Relaxed crystal structures

Ti3Nb2Mn5 (R-3m), relaxed in r2SCAN:
{"group": "R-3m", "cell": {"a": 4.263, "c": 26.052}, "sites": [["Ti", "3a", 0, 0, 0], ["Ti", "6c", 0, 0, 0.1983], ["Nb", "6c", 0, 0, 0.4006], ["Mn", "3b", 0, 0, 0.5], ["Mn", "6c", 0, 0, 0.0999], ["Mn", "6c", 0, 0, 0.2998]]}

Ti3Nb2Mn5 (R-3m), relaxed in r2SCAN:
{"group": "R-3m", "cell": {"a": 4.92, "c": 42.833}, "sites": [["Mn", "3a", 0, 0, 0], ["Mn", "18h", 0.8317, 0.1683, 0.0481], ["Mn", "9d", 0.5, 0, 0.5], ["Ti", "6c", 0, 0, 0.3443], ["Ti", "6c", 0, 0, 0.4098], ["Ti", "6c", 0, 0, 0.4697], ["Nb", "6c", 0, 0, 0.1071], ["Nb", "6c", 0, 0, 0.2261]]}

Ti3Nb2Mn5 (R-3m), no spin, relaxed in r2SCAN:
{"group": "R-3m", "cell": {"a": 4.737, "c": 42.248}, "sites": [["Mn", "3a", 0, 0, 0], ["Mn", "18h", 0.8306, 0.1694, 0.0465], ["Mn", "9d", 0.5, 0, 0.5], ["Ti", "6c", 0, 0, 0.3435], ["Ti", "6c", 0, 0, 0.4079], ["Ti", "6c", 0, 0, 0.4697], ["Nb", "6c", 0, 0, 0.1062], ["Nb", "6c", 0, 0, 0.2273]]}

Ti3Nb2Mn5 (P4/mmm), relaxed in r2SCAN:
{"group": "P4/mmm", "cell": {"a": 3.03, "c": 15.139}, "sites": [["Ti", "1a", 0, 0, 0], ["Ti", "2g", 0, 0, 0.2031], ["Nb", "2g", 0, 0, 0.3986], ["Mn", "2h", 0.5, 0.5, 0.0986], ["Mn", "2h", 0.5, 0.5, 0.2991], ["Mn", "1d", 0.5, 0.5, 0.5]]}

Ti3Nb2Mn5 (C2/m), relaxed in r2SCAN:
{"group": "C2/m", "cell": {"a": 24.796, "b": 5.049, "c": 4.909, "beta": 101.18}, "sites": [["Ti", "4i", 0.2862, 0, 0.5245], ["Ti", "8j", 0.0885, 0.2546, 0.3485], ["Nb", "4i", 0.3523, 0, 0.0836], ["Nb", "4i", 0.4701, 0, 0.2169], ["Mn", "2a", 0, 0, 0], ["Mn", "2c", 0, 0, 0.5], ["Mn", "4e", 0.25, 0.25, 0], ["Mn", "4i", 0.09, 0, 0.8504], ["Mn", "4i", 0.177, 0, 0.7023], ["Mn", "4i", 0.1791, 0, 0.2321]]}

Ti3Nb2Mn5 (Amm2), relaxed in r2SCAN:
{"group": "Amm2", "cell": {"a": 28.487, "b": 5.031, "c": 8.362}, "sites": [["Ti", "4c", 0.0454, 0, 0], ["Ti", "4c", 0.134, 0, 0.0005], ["Ti", "4c", 0.2249, 0, 0], ["Ti", "4c", 0.3144, 0, 0.0021], ["Ti", "4c", 0.4113, 0, 0.9929], ["Ti", "4c", 0.4455, 0, 0.3241], ["Nb", "4c", 0.0896, 0, 0.3341], ["Nb", "4c", 0.0896, 0, 0.6661], ["Nb", "4c", 0.2685, 0, 0.3343], ["Nb", "4c", 0.2689, 0, 0.6671], ["Mn", "2a", 0, 0, 0.5001], ["Mn", "2b", 0.5, 0, 0.855], ["Mn", "4c", 0.1791, 0, 0.5003], ["Mn", "4c", 0.3576, 0, 0.5007], ["Mn", "4c", 0.4302, 0, 0.6571], ["Mn", "4d", 0, 0.25, 0.25], ["Mn", "4e", 0.5, 0.2455, 0.0943], ["Mn", "8f", 0.1793, 0.2499, 0.7503], ["Mn", "8f", 0.3572, 0.2486, 0.2547]]}

Ti3Nb2Mn5 (R3m), relaxed in r2SCAN:
{"group": "R3m", "cell": {"a": 4.388, "c": 27.314}, "sites": [["Mn", "3a", 0, 0, 0], ["Mn", "3a", 0, 0, 0.0955], ["Nb", "3a", 0, 0, 0.2005], ["Mn", "3a", 0, 0, 0.3004], ["Ti", "3a", 0, 0, 0.3977], ["Nb", "3a", 0, 0, 0.4992], ["Ti", "3a", 0, 0, 0.6029], ["Mn", "3a", 0, 0, 0.6999], ["Ti", "3a", 0, 0, 0.7975], ["Mn", "3a", 0, 0, 0.9029]]}

Ti3Nb2Mn5 (I4/m), relaxed in r2SCAN:
{"group": "I4/m", "cell": {"a": 9.52, "c": 6.025}, "sites": [["Ti", "2a", 0, 0, 0], ["Ti", "2b", 0, 0, 0.5], ["Nb", "8h", 0.2001, 0.4007, 0], ["Ti", "8h", 0.7029, 0.9011, 0], ["Mn", "4d", 0, 0.5, 0.25], ["Mn", "16i", 0.1998, 0.8999, 0.2502]]}

Ti3Nb2Mn5 (Cm), relaxed in r2SCAN:
{"group": "Cm", "cell": {"a": 8.303, "b": 5.052, "c": 28.487, "beta": 90.58}, "sites": [["Ti", "2a", 0, 0, 0], ["Ti", "2a", 0.0009, 0, 0.7212], ["Ti", "2a", 0.0027, 0, 0.0889], ["Ti", "2a", 0.0055, 0, 0.1795], ["Ti", "2a", 0.0075, 0, 0.2692], ["Ti", "2a", 0.0205, 0, 0.3669], ["Ti", "2a", 0.6717, 0, 0.6883], ["Ti", "2a", 0.6775, 0, 0.498], ["Ti", "2a", 0.6799, 0, 0.5895], ["Ti", "2a", 0.6894, 0, 0.3998], ["Ti", "2a", 0.9926, 0, 0.8196], ["Ti", "2a", 0.9967, 0, 0.9092], ["Nb", "2a", 0.0077, 0, 0.5441], ["Nb", "2a", 0.3286, 0, 0.8658], ["Nb", "2a", 0.3328, 0, 0.0447], ["Nb", "2a", 0.3386, 0, 0.2234], ["Nb", "2a", 0.347, 0, 0.5443], ["Nb", "2a", 0.6614, 0, 0.866], ["Nb", "2a", 0.6699, 0, 0.0447], ["Nb", "2a", 0.6772, 0, 0.223], ["Mn", "2a", 0.1709, 0, 0.4557], ["Mn", "2a", 0.1787, 0, 0.6323], ["Mn", "2a", 0.3359, 0, 0.7046], ["Mn", "2a", 0.3564, 0, 0.3844], ["Mn", "2a", 0.4934, 0, 0.7774], ["Mn", "2a", 0.4983, 0, 0.9549], ["Mn", "2a", 0.5041, 0, 0.1341], ["Mn", "2a", 0.5104, 0, 0.3123], ["Mn", "4b", 0.2395, 0.251, 0.777], ["Mn", "4b", 0.2483, 0.25, 0.9554], ["Mn", "4b", 0.2542, 0.25, 0.1341], ["Mn", "4b", 0.2561, 0.2516, 0.3114], ["Mn", "4b", 0.4268, 0.2506, 0.4559], ["Mn", "4b", 0.4332, 0.2507, 0.6324]]}

Ti3Nb2Mn5 (P-3m1), relaxed in r2SCAN:
{"group": "P-3m1", "cell": {"a": 5.066, "c": 19.63}, "sites": [["Ti", "1a", 0, 0, 0], ["Ti", "2c", 0, 0, 0.1996], ["Ti", "2d", "1/3", "2/3", 0.3997], ["Nb", "2d", "1/3", "2/3", 0.0262], ["Ti", "2d", "1/3", "2/3", 0.1752], ["Nb", "2d", "1/3", "2/3", 0.774], ["Ti", "2d", "1/3", "2/3", 0.6247], ["Nb", "2c", 0, 0, 0.4247], ["Mn", "6i", 0.8266, 0.1734, 0.1], ["Mn", "6i", 0.1671, 0.8329, 0.2992], ["Mn", "3f", 0.5, 0, 0.5]]}

Ti3Nb2Mn5 (Cmcm), relaxed in r2SCAN:
{"group": "Cmcm", "cell": {"a": 5.037, "b": 8.312, "c": 28.554}, "sites": [["Mn", "4a", 0, 0, 0], ["Mn", "8f", 0, 0.8448, 0.0723], ["Mn", "16h", 0.2491, 0.5987, 0.0722], ["Mn", "4c", 0, 0.8463, 0.25], ["Mn", "8g", 0.2499, 0.0962, 0.25], ["Ti", "8f", 0, 0.3357, 0.0164], ["Ti", "8f", 0, 0.3472, 0.1147], ["Ti", "8f", 0, 0.346, 0.2045], ["Nb", "8f", 0, 0.68, 0.1608], ["Nb", "8f", 0, 0.0127, 0.1607]]}

Ti3Nb2Mn5 (P4/nmm), relaxed in r2SCAN:
{"group": "P4/nmm", "origin": 2, "cell": {"a": 4.267, "c": 15.056}, "sites": [["Ti", "2c", 0.25, 0.25, 0.099], ["Ti", "2c", 0.25, 0.25, 0.5014], ["Ti", "2c", 0.25, 0.25, 0.7008], ["Nb", "2c", 0.25, 0.25, 0.2982], ["Nb", "2c", 0.25, 0.25, 0.9002], ["Mn", "2a", 0.75, 0.25, 0], ["Mn", "4f", 0.75, 0.25, 0.2004], ["Mn", "4f", 0.75, 0.25, 0.4009]]}
